Relaxed point defects in CaB2Ge2O8 (Pnma)

Each is one defect in a periodic cell, named by the atoms that it adds and removes. Nearby atoms may have rearranged, and its site needn't be the most stable one. Unless it was free, the lattice is the bulk crystal's, which may come from another functional.

B in place of one O atom (B17Ca8Ge16O63, charge +4, atomic moments summing to 0.5 μB), loosely relaxed in r2SCAN:
104
Lattice="-8.0977 -7.9656 0 8.0977 -7.9656 0 0 -7.9656 9.0074" pbc="T T T"
O 1.472 -7.892 0.418
O 1.471 -4.056 0.419
Ca -5.008 -5.975 0.488
O -2.622 -5.976 0.484
O 1.663 -11.948 0.641
O -6.435 -7.967 0.64
B -1.967 -7.24 0.649
B -1.967 -4.711 0.649
Ca 3.062 -5.973 0.727
O -2.677 -13.939 0.77
B -2.067 -12.613 0.793
B 6.031 -7.3 0.792
O 5.037 -11.668 1.006
O -3.061 -8.248 1.006
O -3.085 -11.592 1.185
O 5.014 -8.322 1.186
O -0.356 -9.948 1.452
O -0.357 -2 1.454
Ge 0.373 -16.373 1.735
Ge 0.374 -11.506 1.734
Ge 0.348 -8.353 1.694
O -0.977 -7.216 1.694
O -0.977 -4.734 1.694
Ge 0.347 -3.595 1.695
O -0.941 -15.232 1.764
O -0.942 -12.646 1.765
Ge 4.564 -11.514 2.684
Ge -3.536 -8.401 2.684
O -5.078 -12.656 2.761
Ge -3.779 -11.488 2.793
Ge 4.32 -8.427 2.793
O 3.021 -7.259 2.76
O 3.179 -15.236 2.953
O 3.18 -12.644 2.954
O 3.683 -10.048 3.063
O -4.417 -9.868 3.065
O 1.036 -16.24 3.44
O -7.198 -11.695 3.364
O 1.037 -11.64 3.44
O 0.9 -8.221 3.364
B 2.162 -15.563 3.759
Ca -1.369 -13.94 3.832
B -6.096 -12.628 3.799
B 2.162 -12.317 3.759
B 2.002 -7.288 3.799
O 5.713 -12.002 3.901
O -2.387 -7.912 3.901
Ca -0.924 -5.975 3.858
O -2.632 -15.898 4.02
O -2.632 -11.982 4.019
O 1.44 -5.975 4.03
O -1.499 -17.908 4.93
O -1.499 -9.971 4.929
O -5.617 -11.909 5.026
O 2.481 -8.006 5.026
B 6.053 -11.257 5.131
B -2.045 -8.657 5.13
Ca 0.785 -18.218 5.227
B -2.072 -16.603 5.194
O 2.242 -15.16 5.19
O 2.242 -12.72 5.19
B -2.072 -11.276 5.194
Ca 0.785 -9.663 5.227
O -0.934 -15.667 5.532
B 1.417 -13.94 5.451
O -0.935 -12.213 5.532
O 7.139 -12.143 5.682
O -0.959 -7.769 5.68
O -3.697 -13.94 5.938
O 4.864 -11.123 6.007
O -3.233 -8.79 6.008
O 4.672 -13.939 6.093
Ge -4.398 -15.527 6.219
Ge -4.398 -12.352 6.219
O -3.037 -16.633 6.282
Ge 3.807 -15.441 6.331
Ge 3.806 -12.438 6.331
O -3.038 -11.245 6.281
O 0.693 -13.94 6.759
Ge -0.248 -15.575 7.133
Ge -0.248 -12.305 7.133
O 1.115 -16.664 7.151
O 1.114 -11.216 7.151
Ge -0.4 -20.349 7.346
Ge -0.402 -7.53 7.344
O 0.888 -19.162 7.444
O 0.886 -8.718 7.443
O 0.386 -21.906 7.544
O -5.033 -15.651 7.86
O 3.171 -15.629 7.937
O 3.17 -12.251 7.936
O -5.032 -12.228 7.861
B 2.058 -16.614 8.292
B 2.057 -11.265 8.291
B 2.03 -19.236 8.352
Ca -3.095 -17.939 8.359
Ca 5.005 -17.907 8.36
B -6.069 -16.609 8.351
O -1.398 -15.801 8.402
O -1.398 -12.082 8.402
O -1.698 -20.012 8.469
O -5.476 -17.934 8.532
O 2.623 -17.911 8.534
O 6.399 -15.832 8.468

B in place of one O atom (B17Ca8Ge16O63, charge -2, atomic moments summing to 0.5 μB), loosely relaxed in r2SCAN:
104
Lattice="-8.0977 -7.9656 0 8.0977 -7.9656 0 0 -7.9656 9.0074" pbc="T T T"
O 1.461 -12.111 0.305
O 1.486 -3.992 0.439
O 1.516 -7.884 0.493
Ca 3.029 -5.951 0.473
O -6.555 -7.878 0.576
O -2.614 -5.966 0.601
O 5.43 -6.023 0.563
B -2.023 -7.292 0.732
B 6.05 -7.343 0.742
Ca -4.973 -5.98 0.691
B -1.971 -4.667 0.747
B -2.133 -12.612 0.764
O -3.113 -8.262 1.109
O 5.169 -11.58 1.215
O 5.012 -8.315 1.188
O -3.181 -11.701 1.259
O -0.33 -9.971 1.321
O -0.317 -1.985 1.495
Ge 0.353 -11.58 1.553
O -0.972 -15.219 1.738
O -0.996 -12.682 1.684
Ge 0.356 -8.403 1.703
O -0.896 -4.786 1.723
Ge 0.373 -3.58 1.728
Ge 0.38 -16.331 1.799
O -0.989 -7.28 1.766
O -5.209 -12.771 2.526
O 3.147 -15.187 2.835
O 3.153 -12.618 2.76
Ge 4.5 -11.489 2.827
Ge -3.699 -8.45 2.77
Ge 4.419 -8.321 2.838
O 3.026 -7.27 2.785
Ge -3.882 -11.651 2.921
O -4.505 -9.989 2.962
O 0.976 -11.633 3.22
O 3.794 -9.924 3.193
O 1.006 -16.215 3.441
O -7.22 -11.741 3.408
O 0.91 -8.272 3.374
B -6.076 -12.688 3.693
B 2.042 -12.561 3.726
Ca -0.927 -13.872 3.812
B 2.014 -7.335 3.817
Ca -0.944 -6.04 3.847
B 2.088 -15.222 3.854
O 1.463 -13.891 3.904
O -2.452 -8.098 3.95
O -2.554 -15.641 4.035
O -2.522 -12.076 3.962
O 5.715 -11.911 4.027
O 1.441 -6.008 4.07
O -5.236 -11.906 4.624
O -1.508 -17.693 4.842
O 2.438 -11.865 4.978
O -1.438 -10.126 4.988
O 2.479 -8.056 5.037
O 2.539 -15.807 5.121
Ca 0.924 -9.964 5.109
Ca 0.93 -18.051 5.217
B -2.023 -16.393 5.215
B -2.09 -11.422 5.225
B 6.069 -11.019 5.217
B -2.027 -8.823 5.201
O -0.972 -12.371 5.649
O -0.912 -7.896 5.611
O -0.879 -15.526 5.653
O -0.9 -19.723 5.827
O -4.01 -13.823 5.993
Ge 3.738 -12.276 6.139
O 4.916 -10.91 6.123
B 4.927 -13.825 6.211
O -3.099 -11.324 6.232
O -3.092 -8.895 6.174
O -3.016 -16.444 6.277
Ge -4.464 -15.461 6.255
Ge 3.885 -15.481 6.268
Ge -4.646 -12.198 6.345
O 1.883 -19.352 6.903
Ge 6.563 -12.925 7.034
O 0.932 -11.157 7.242
Ge -0.268 -15.529 7.311
Ge -0.309 -12.405 7.279
O 0.984 -8.642 7.332
Ge -0.415 -7.608 7.285
O -0.03 -21.833 7.386
O 0.941 -16.82 7.35
O 0.497 -13.955 7.577
O 3.099 -12.079 7.815
O 3.133 -15.787 7.874
O -5.005 -15.621 7.929
O -4.561 -12.162 8.22
B 2.291 -19.317 8.323
B 2.044 -16.676 8.344
B 1.998 -11.206 8.263
Ca 4.982 -18.037 8.362
Ca -3.127 -17.943 8.406
B -6.088 -16.547 8.354
O -1.742 -19.907 8.506
O 6.491 -16.017 8.504
O -1.517 -15.891 8.497
O -1.498 -11.989 8.5
O -5.535 -17.867 8.562
O 2.58 -17.949 8.767

B in place of one Ge atom (B17Ca8Ge15O64, charge -1), loosely relaxed in r2SCAN:
104
Lattice="-8.0977 -7.9656 0 8.0977 -7.9656 0 0 -7.9656 9.0074" pbc="T T T"
O 1.534 -11.959 0.545
O -6.492 -7.958 0.53
O 1.556 -3.968 0.524
O 5.473 -5.92 0.586
B -2.019 -12.552 0.727
O 1.433 -8.028 0.661
B 6.083 -7.237 0.712
O -2.564 -6.052 0.681
Ca -4.993 -5.968 0.651
Ca 2.965 -6.006 0.664
B -1.902 -7.392 0.762
B -2.001 -4.719 0.758
O 5.01 -11.706 1.148
O -3.106 -11.583 1.122
O 5.047 -8.252 1.122
O -3.026 -8.343 1.186
O -0.376 -1.964 1.419
O -0.177 -9.71 1.506
O -0.754 -7.401 1.616
Ge 0.365 -16.321 1.715
O -0.918 -15.127 1.683
O -0.958 -12.532 1.72
Ge 0.362 -11.341 1.731
B 0.396 -8.35 1.688
O -0.921 -4.734 1.736
Ge 0.354 -3.538 1.73
O 3.092 -15.197 2.816
O -5.023 -12.66 2.773
O 3.063 -12.672 2.782
Ge -3.702 -11.517 2.775
Ge 4.411 -11.549 2.797
Ge -3.694 -8.399 2.803
Ge 4.424 -8.375 2.76
O 3.127 -7.204 2.757
O -4.438 -9.958 3.129
O 3.718 -9.956 3.06
O 0.917 -8.194 3.102
O 0.95 -16.219 3.373
O -7.127 -11.591 3.371
O 0.93 -11.649 3.386
B 1.954 -7.307 3.626
Ca -0.902 -6.157 3.713
B 2.023 -15.253 3.815
Ca -0.961 -13.901 3.838
B -6.085 -12.608 3.77
B 2.009 -12.604 3.79
O -2.423 -15.923 3.925
O 1.409 -5.959 3.882
O 1.425 -13.933 3.986
O -2.506 -11.971 3.983
O 5.629 -12.004 3.973
O -2.498 -7.96 4.008
O 2.391 -7.988 4.941
O -1.421 -17.94 5.012
O -5.648 -11.965 5.047
O 2.493 -11.922 5.028
Ca 0.916 -9.88 5.008
O 2.451 -15.934 5.078
O -1.469 -9.972 5.056
Ca 0.969 -17.92 5.169
B -2.016 -16.612 5.185
B -2.049 -11.296 5.233
B 6.099 -11.31 5.204
B -2.053 -8.646 5.247
O -0.939 -15.662 5.636
O -0.971 -12.262 5.641
O 7.189 -12.247 5.62
O -0.935 -7.711 5.629
O -3.731 -13.965 5.896
O 4.378 -13.966 5.999
O -3.134 -16.686 6.123
Ge -4.468 -15.544 6.135
Ge -4.431 -12.394 6.239
Ge 3.697 -12.364 6.23
O -3.108 -11.241 6.234
O 5.041 -11.243 6.214
Ge 3.64 -15.532 6.318
O -3.111 -8.698 6.262
Ge -0.336 -20.319 7.279
O 1.002 -19.188 7.298
Ge -0.358 -15.546 7.3
Ge -0.345 -12.384 7.283
O 0.955 -11.21 7.283
O 0.964 -8.701 7.293
Ge -0.342 -7.536 7.275
O 0.949 -16.698 7.362
O 0.387 -13.964 7.543
O 0.397 -21.897 7.554
O -4.994 -15.649 7.823
O -4.972 -12.242 7.912
O 3.092 -12.24 7.878
O 3.044 -15.639 7.977
B 2.029 -19.242 8.341
Ca -3.076 -17.894 8.334
B -6.061 -16.603 8.275
B 2.023 -11.27 8.278
Ca 5.015 -17.95 8.398
O -1.662 -15.921 8.409
O -1.566 -19.88 8.459
O -5.469 -17.92 8.458
B 1.937 -16.622 8.457
O 6.521 -15.873 8.459
O -1.576 -12.024 8.488
O 2.618 -17.931 8.556

Ge in place of one O atom (B16Ca8Ge17O63, charge +2), loosely relaxed in r2SCAN:
104
Lattice="-8.0977 -7.9656 0 8.0977 -7.9656 0 0 -7.9656 9.0074" pbc="T T T"
O 1.554 -11.971 0.478
O -6.554 -7.943 0.468
O 1.505 -7.906 0.52
O -2.636 -5.977 0.491
O 1.513 -4.043 0.523
Ca -5.025 -5.975 0.588
B -2.057 -7.298 0.689
B -2.057 -4.655 0.687
Ca 2.806 -5.975 0.758
O 5.398 -5.982 0.755
B -1.958 -12.591 0.877
B 6.138 -7.333 0.884
O 4.965 -11.673 1.126
O -2.955 -11.572 1.11
O 5.144 -8.355 1.113
O -3.132 -8.247 1.128
O -0.372 -9.987 1.355
O -0.369 -1.967 1.351
Ge 0.416 -16.372 1.727
Ge 0.414 -11.512 1.729
Ge 0.313 -8.404 1.707
O -0.995 -7.246 1.691
O -0.992 -4.708 1.687
Ge 0.315 -3.55 1.706
O -0.902 -15.195 1.779
O -0.899 -12.694 1.772
O 3.016 -15.184 2.743
O 3.02 -12.704 2.751
O -4.951 -12.635 2.767
Ge 4.383 -11.607 2.787
Ge -3.662 -11.448 2.756
Ge 4.431 -8.472 2.757
Ge -3.716 -8.313 2.788
O 3.138 -7.29 2.754
O 3.679 -10.018 3.063
O -4.42 -9.903 3.057
O -7.131 -11.622 3.339
O 0.963 -8.297 3.341
O 0.942 -16.261 3.382
O 0.94 -11.629 3.384
B -6.061 -12.613 3.734
B 2.036 -7.307 3.73
B 1.987 -15.255 3.775
B 1.987 -12.633 3.778
Ca -0.924 -5.977 3.75
O 1.436 -5.977 3.776
O -2.445 -16.03 3.944
O -2.429 -11.841 3.936
Ca -1.007 -13.941 3.983
O 1.368 -13.945 3.965
O 5.576 -12.116 3.983
O -2.526 -7.804 3.988
O 2.482 -15.924 4.999
O -5.674 -12.034 5.046
O 2.477 -11.965 5.004
O 2.434 -7.888 5.038
O -1.487 -18.082 5.076
Ca 0.981 -17.874 5.125
Ca 0.985 -10.014 5.122
O -1.481 -9.797 5.089
B -2.042 -16.736 5.199
B 6.022 -11.442 5.24
B -2.038 -11.144 5.199
B -2.077 -8.473 5.247
O -0.95 -15.788 5.625
O 7.16 -12.389 5.644
O -0.95 -12.095 5.626
O -0.947 -7.517 5.651
O -3.619 -13.94 5.997
O -3.147 -11.113 6.146
O -3.144 -16.769 6.154
Ge -4.384 -15.524 6.193
Ge 3.565 -15.218 6.197
Ge 3.569 -12.667 6.197
Ge -4.387 -12.358 6.195
O 4.969 -11.522 6.248
O 4.967 -16.362 6.255
Ge -0.117 -20.373 7.187
Ge -0.113 -7.512 7.188
O 0.99 -19.065 7.298
O 1.018 -16.608 7.272
Ge -0.375 -15.548 7.274
Ge -0.376 -12.336 7.274
O 1.014 -11.272 7.278
O 0.999 -8.817 7.285
O -7.373 -13.941 7.408
O 0.299 -13.942 7.474
Ge 5.497 -13.952 7.811
O -4.944 -15.743 7.857
O 3.112 -15.549 7.911
O 3.113 -12.331 7.907
O -4.945 -12.135 7.858
B 2.067 -19.169 8.309
Ca 4.931 -17.992 8.307
Ca -3.164 -17.86 8.308
B -6.029 -16.677 8.304
B 2.029 -16.535 8.305
B 2.03 -11.346 8.305
O -1.486 -20.378 8.414
O 6.616 -15.481 8.416
O -1.61 -11.918 8.449
O -1.605 -15.968 8.453
O -5.481 -17.991 8.552
O 2.616 -17.854 8.554

Ge in place of one O atom (B16Ca8Ge17O63, charge +4), loosely relaxed in r2SCAN:
104
Lattice="-8.0977 -7.9656 0 8.0977 -7.9656 0 0 -7.9656 9.0074" pbc="T T T"
O 5.543 -5.974 0.348
O 1.505 -11.79 0.472
Ca 3.233 -5.736 0.539
O -6.426 -7.967 0.557
B 6.11 -7.285 0.591
Ca -5.091 -5.941 0.588
O 1.725 -3.898 0.561
B -2.017 -12.637 0.666
B -2.115 -7.194 0.723
O -2.731 -5.899 0.651
B -2.046 -4.612 0.684
O -3.166 -11.758 1.114
O 5.046 -11.525 1.086
O 4.975 -8.197 1.082
O -3.13 -8.256 1.153
O -0.712 -10.011 1.545
O -0.329 -1.982 1.484
O -0.974 -15.227 1.633
O -0.949 -4.668 1.64
Ge 0.391 -16.323 1.688
O -0.989 -12.753 1.702
Ge 0.237 -11.525 1.662
O -0.967 -7.145 1.698
Ge 0.407 -3.564 1.658
Ge 2.131 -9.269 1.979
Ge -0.75 -8.62 2.591
O 3.055 -12.626 2.677
Ge 4.433 -11.561 2.717
Ge -3.829 -8.491 2.74
O 2.921 -7.542 2.657
Ge -3.69 -11.586 2.797
Ge 4.626 -8.289 2.783
O -4.912 -12.866 2.855
O -4.572 -10.052 2.995
O 3.774 -9.885 2.993
O 3.236 -15.13 3.127
O 0.989 -16.172 3.344
O 0.997 -11.507 3.272
O 0.951 -3.874 3.318
O 0.877 -8.514 3.408
B 2.026 -12.557 3.712
O -2.221 -8.49 3.702
B -6.023 -12.724 3.793
Ca -0.87 -5.653 3.815
B 1.971 -15.199 3.892
Ca -0.932 -13.9 3.87
O 1.398 -13.852 3.891
O -2.356 -11.782 3.918
B 2.025 -7.362 3.895
O -2.404 -15.77 4.045
O 5.581 -11.943 3.961
O 1.469 -6.099 4.019
O -1.44 -17.894 4.903
O 2.531 -11.895 4.949
Ca 0.952 -18.01 4.957
O -5.619 -11.992 5
O 2.584 -8.072 4.995
O 2.22 -15.801 5.246
B 6.074 -11.219 5.187
B -1.924 -16.596 5.28
B -1.976 -11.309 5.276
O -1.29 -9.995 5.337
B -1.947 -8.724 5.261
Ca 1.071 -10.056 5.363
O -0.942 -12.329 5.646
O 7.169 -12.154 5.604
O -1.025 -7.613 5.554
O -0.766 -15.764 5.735
O -3.668 -13.947 5.813
O 4.463 -13.913 5.923
O -3.197 -8.7 5.959
O -3.001 -16.646 6.23
Ge -4.33 -15.514 6.224
Ge 3.666 -15.442 6.178
Ge -4.407 -12.405 6.204
Ge 3.741 -12.32 6.152
O -3.09 -11.253 6.203
O 5.048 -11.166 6.198
O 0.979 -19.105 7.19
Ge -0.353 -7.488 7.205
Ge -0.351 -20.257 7.264
Ge -0.318 -12.422 7.294
O 0.978 -8.622 7.276
Ge -0.346 -15.483 7.428
O 0.938 -11.204 7.355
O 0.34 -21.848 7.547
O 0.486 -13.949 7.621
O -4.979 -15.572 7.845
O -5.085 -12.337 7.829
O 3.112 -12.207 7.79
O 3.067 -15.645 7.868
B 2.203 -16.742 8.036
O 0.86 -16.636 8.039
B 2.021 -19.261 8.178
O 2.789 -17.966 8.236
Ca 5.209 -17.965 8.253
B -6.03 -16.555 8.259
B 2.073 -11.228 8.265
O -5.423 -17.876 8.354
Ca -3.045 -17.9 8.363
O 6.524 -15.967 8.372
O -1.611 -12.023 8.4
O -1.495 -19.801 8.519
O -1.728 -15.749 8.451

Ge in place of one O atom (B16Ca8Ge17O63, charge -2), loosely relaxed in r2SCAN:
104
Lattice="-8.0977 -7.9656 0 8.0977 -7.9656 0 0 -7.9656 9.0074" pbc="T T T"
O -2.617 -5.975 0.441
O 1.561 -7.98 0.504
Ca 3.063 -5.973 0.492
O 1.56 -3.963 0.502
O 1.579 -12.035 0.607
O -6.524 -7.875 0.607
O 5.45 -5.975 0.561
B -2.052 -12.613 0.725
B -2.046 -7.303 0.667
B 6.04 -7.306 0.728
Ca -4.995 -5.976 0.712
B -2.045 -4.648 0.668
O 4.946 -11.688 1.096
O -3.156 -8.227 1.091
O -3.123 -11.662 1.163
O 4.968 -8.253 1.165
O -0.355 -9.98 1.448
O -0.362 -1.971 1.45
O -0.997 -15.203 1.739
O -0.988 -12.681 1.733
Ge 0.337 -8.388 1.694
O -0.989 -7.234 1.67
O -0.986 -4.718 1.669
Ge 0.336 -3.561 1.694
Ge 0.348 -16.323 1.759
Ge 0.355 -11.558 1.764
O -5.086 -12.703 2.773
Ge -3.736 -11.592 2.809
Ge 4.412 -11.463 2.774
Ge -3.689 -8.458 2.769
Ge 4.36 -8.327 2.813
O 3.014 -7.212 2.775
O 3.133 -15.225 2.873
O 3.135 -12.661 2.874
O -4.49 -10.013 2.991
O 3.611 -9.908 3
O 0.933 -16.199 3.415
O -7.217 -11.711 3.355
O 0.938 -11.685 3.419
O 0.883 -8.205 3.354
Ca -0.89 -5.97 3.73
Ca -0.904 -13.944 3.831
B -6.11 -12.619 3.797
O 5.789 -11.597 3.832
O -2.312 -8.331 3.825
B 1.988 -7.296 3.796
B 2.063 -15.286 3.884
B 2.066 -12.601 3.888
O -2.557 -15.765 4.007
O 1.49 -13.943 4.05
O -2.556 -12.123 4.001
O 1.437 -5.975 4.082
O -1.384 -17.65 5.038
O -5.642 -11.856 5.003
O -1.384 -10.24 5.032
O 2.457 -8.06 5.001
O 2.475 -16.011 5.091
O 2.48 -11.882 5.095
Ca 0.94 -17.961 5.198
B 6.108 -10.998 5.165
Ca 0.936 -9.91 5.205
B -1.989 -8.926 5.158
B -2.034 -16.395 5.258
B -2.033 -11.493 5.253
O -0.833 -19.847 5.574
O -0.833 -8.046 5.561
O -0.978 -15.416 5.684
O -0.98 -12.473 5.681
O -3.876 -13.941 5.776
Ge 5.415 -13.951 5.92
O 5.003 -10.943 6.101
O -3.095 -8.981 6.096
Ge 3.831 -15.555 6.2
Ge -4.498 -15.499 6.231
Ge -4.497 -12.383 6.23
Ge 3.834 -12.335 6.209
O -3.064 -16.487 6.285
O -3.061 -11.399 6.28
Ge -0.487 -20.377 7.229
Ge -0.52 -7.482 7.216
O 0.953 -16.698 7.282
Ge -0.314 -15.491 7.312
Ge -0.316 -12.391 7.309
O 0.949 -11.182 7.277
O 0.392 -21.902 7.444
O 0.89 -19.249 7.385
O 0.868 -8.612 7.385
O 0.424 -13.94 7.725
O 3.168 -15.831 7.871
O -5.073 -15.554 7.884
O -5.061 -12.318 7.888
O 3.169 -12.041 7.876
B 1.955 -19.326 8.335
Ca -3.14 -17.941 8.33
Ca 4.969 -17.909 8.332
B 2.041 -16.683 8.28
B -6.161 -16.509 8.327
B 2.036 -11.191 8.277
O -1.596 -19.869 8.514
O 2.568 -18.014 8.521
O -5.542 -17.822 8.509
O -1.541 -15.981 8.476
O 6.502 -15.984 8.523
O -1.542 -11.902 8.476

Ge in place of one O atom (B16Ca8Ge17O63, charge -4), loosely relaxed in r2SCAN:
104
Lattice="-8.0977 -7.9656 0 8.0977 -7.9656 0 0 -7.9656 9.0074" pbc="T T T"
O -2.718 -5.837 0.278
O 5.71 -5.993 0.421
O -6.565 -7.999 0.478
B -2.394 -7.253 0.535
O 1.697 -3.854 0.538
O 1.595 -11.971 0.555
Ge 1.035 -7.399 0.559
B -1.973 -4.658 0.602
B -1.91 -12.604 0.744
Ca -5.064 -6.085 0.688
Ca 3.355 -5.784 0.712
O -3.613 -8.057 0.789
B 6.178 -7.305 0.781
O -3.173 -11.856 1.106
O 5.16 -11.552 1.097
O 5.016 -8.155 1.216
O -0.36 -2.053 1.529
O -0.92 -4.827 1.624
Ge 0.406 -16.41 1.745
O -0.891 -12.578 1.736
Ge 0.386 -11.239 1.735
Ge 0.388 -3.652 1.685
O -0.887 -15.216 1.81
Ge -0.352 -8.727 1.918
O -1.753 -7.253 1.912
O -1.928 -9.667 2.219
Ge -3.33 -8.418 2.586
O 3.196 -12.679 2.73
Ge 4.521 -11.547 2.74
O 2.914 -7.395 2.733
Ge -3.621 -11.423 2.769
O -4.806 -7.282 2.797
O -4.907 -12.703 2.871
O -4.426 -9.885 2.931
Ge 4.387 -8.341 2.86
O 3.803 -9.986 3.096
O 1.099 -16.289 3.345
O -7.111 -11.731 3.336
O 1.016 -11.755 3.378
O 0.612 -8.233 3.523
B 2.246 -15.312 3.732
B 2.106 -12.662 3.725
B -6.02 -12.668 3.801
B 1.851 -7.389 3.765
Ca -0.975 -6.091 3.832
O 1.577 -14.003 3.882
O 5.718 -12 3.949
O -2.466 -15.866 4.027
Ca -0.783 -13.923 3.995
O -2.498 -11.93 4.024
O 1.45 -6.01 4.036
O -2.664 -7.904 4.208
O -1.401 -17.934 5.011
O 2.588 -15.964 5.015
O 2.583 -11.983 4.998
O 2.446 -8.105 4.964
Ca 1.026 -17.906 5.117
O -5.614 -11.942 5.055
Ca 0.945 -10.035 5.092
O -1.43 -9.893 5.085
B 6.151 -11.297 5.205
B -2.008 -11.222 5.228
B -1.989 -16.601 5.302
B -2.051 -8.598 5.301
O 7.229 -12.255 5.646
O -0.887 -12.103 5.584
O -1.002 -7.581 5.727
O -0.97 -15.714 5.792
O -3.726 -13.969 5.819
O 4.508 -13.959 6.046
Ge -4.439 -15.547 6.137
O -3.17 -16.75 6.176
Ge 3.757 -15.548 6.233
Ge -4.384 -12.387 6.234
Ge 3.764 -12.387 6.216
O 5.101 -11.259 6.205
O -3.057 -11.237 6.267
O -3.012 -8.722 6.393
O 0.55 -13.929 6.791
O 1.124 -16.769 7.082
Ge -0.21 -12.424 7.183
Ge -0.319 -20.314 7.324
O 1.046 -19.241 7.299
O 1.058 -11.208 7.26
O 0.916 -8.745 7.256
Ge -0.364 -7.561 7.347
Ge -0.185 -15.516 7.508
O 0.311 -21.913 7.704
O -5.165 -15.515 7.731
O 3.172 -15.671 7.894
O -4.956 -12.334 7.897
O 3.19 -12.187 7.868
B 2.059 -16.682 8.208
B -6.084 -16.579 8.209
B 2.105 -11.22 8.25
B 2.084 -19.307 8.339
O -5.406 -17.856 8.347
O 2.716 -17.986 8.448
Ca -3.06 -17.894 8.411
Ca 5.052 -17.887 8.393
O -1.82 -15.928 8.397
O -1.375 -11.943 8.425
O -1.504 -19.791 8.515
O 6.65 -16.072 8.621

Ge in place of one O atom (B16Ca8Ge17O63, charge +3, atomic moments summing to 0.8 μB), loosely relaxed in r2SCAN:
104
Lattice="-8.0977 -7.9656 0 8.0977 -7.9656 0 0 -7.9656 9.0074" pbc="T T T"
O 5.579 -5.922 0.351
O 1.677 -11.901 0.484
O -6.508 -7.963 0.533
B 6.119 -7.244 0.637
Ca -5.043 -5.977 0.623
Ca 3.257 -5.745 0.586
O 1.648 -3.94 0.566
B -2 -12.565 0.654
O -2.669 -6.022 0.674
B -2.049 -4.702 0.717
B -2.025 -7.31 0.777
O -3.161 -11.701 1.118
O 4.998 -11.656 1.096
O 4.967 -8.133 1.083
O -3.028 -8.388 1.23
O 0.077 -9.847 1.37
O -0.382 -1.99 1.458
Ge 1.834 -8.735 1.63
Ge 0.342 -16.331 1.702
O -0.966 -15.16 1.681
O -0.975 -12.621 1.688
Ge 0.417 -11.584 1.662
O -0.948 -4.733 1.669
Ge 0.362 -3.567 1.694
O -0.915 -7.312 1.751
Ge 4.36 -11.515 2.726
Ge -0.845 -8.847 2.661
O 3.06 -15.17 2.839
O -4.979 -12.774 2.812
O 3.065 -12.68 2.78
Ge -3.711 -11.547 2.795
O 3.607 -9.881 2.826
Ge -3.829 -8.437 2.801
Ge 4.523 -8.335 2.767
O 3.015 -7.337 2.757
O -4.536 -10.01 3.087
O 0.95 -11.65 3.339
O 0.961 -8.389 3.289
O 0.916 -16.199 3.369
O -7.18 -11.776 3.356
B 1.968 -15.241 3.819
B -6.055 -12.679 3.798
B 2.012 -12.61 3.789
Ca -0.952 -5.758 3.834
Ca -0.95 -13.91 3.88
O -2.416 -11.863 3.938
O 5.594 -11.832 3.928
O -2.45 -8.061 3.919
B 2.023 -7.316 3.888
O -2.411 -15.905 3.979
O 1.414 -13.918 4.012
O 1.441 -6.04 4.046
Ca 0.992 -17.993 5.028
O -5.581 -11.953 4.991
O 2.488 -11.898 5.012
O 2.525 -8.041 5.03
O -1.378 -17.898 5.051
O 2.432 -15.942 5.076
O -1.359 -9.922 5.137
B -1.979 -11.266 5.23
B 6.07 -11.217 5.207
B -1.955 -16.592 5.257
Ca 1.032 -10.041 5.288
B -2 -8.615 5.283
O -0.904 -12.236 5.628
O 7.117 -12.218 5.616
O -0.963 -7.604 5.604
O -0.875 -15.645 5.682
O -3.643 -13.963 5.798
O 4.431 -13.904 5.916
O -3.037 -16.648 6.215
Ge -4.36 -15.508 6.231
Ge 3.701 -15.46 6.193
Ge -4.346 -12.394 6.163
Ge 3.708 -12.323 6.195
O -3.055 -11.211 6.199
O 5.015 -11.167 6.201
O -3.092 -8.66 6.217
O 1.019 -19.225 7.207
Ge -0.373 -20.289 7.264
Ge -0.333 -12.42 7.289
O 1.001 -8.646 7.26
Ge -0.33 -7.51 7.261
Ge -0.369 -15.502 7.359
O 0.928 -11.206 7.356
O 0.319 -21.859 7.629
O 0.873 -16.741 7.586
O 0.452 -13.97 7.607
O 3.007 -15.65 7.842
O -4.989 -12.377 7.797
O 3.101 -12.212 7.837
B 2.186 -16.794 7.919
O -4.953 -15.62 7.881
B 2.089 -19.349 8.163
O 2.785 -18.001 8.193
Ca 5.217 -17.971 8.339
Ca -3.099 -17.888 8.325
B -6.051 -16.58 8.281
B 2.036 -11.244 8.299
O -5.46 -17.899 8.43
O -1.622 -12.08 8.425
O -1.51 -19.746 8.496
O 6.58 -15.976 8.46
O -1.645 -15.879 8.49
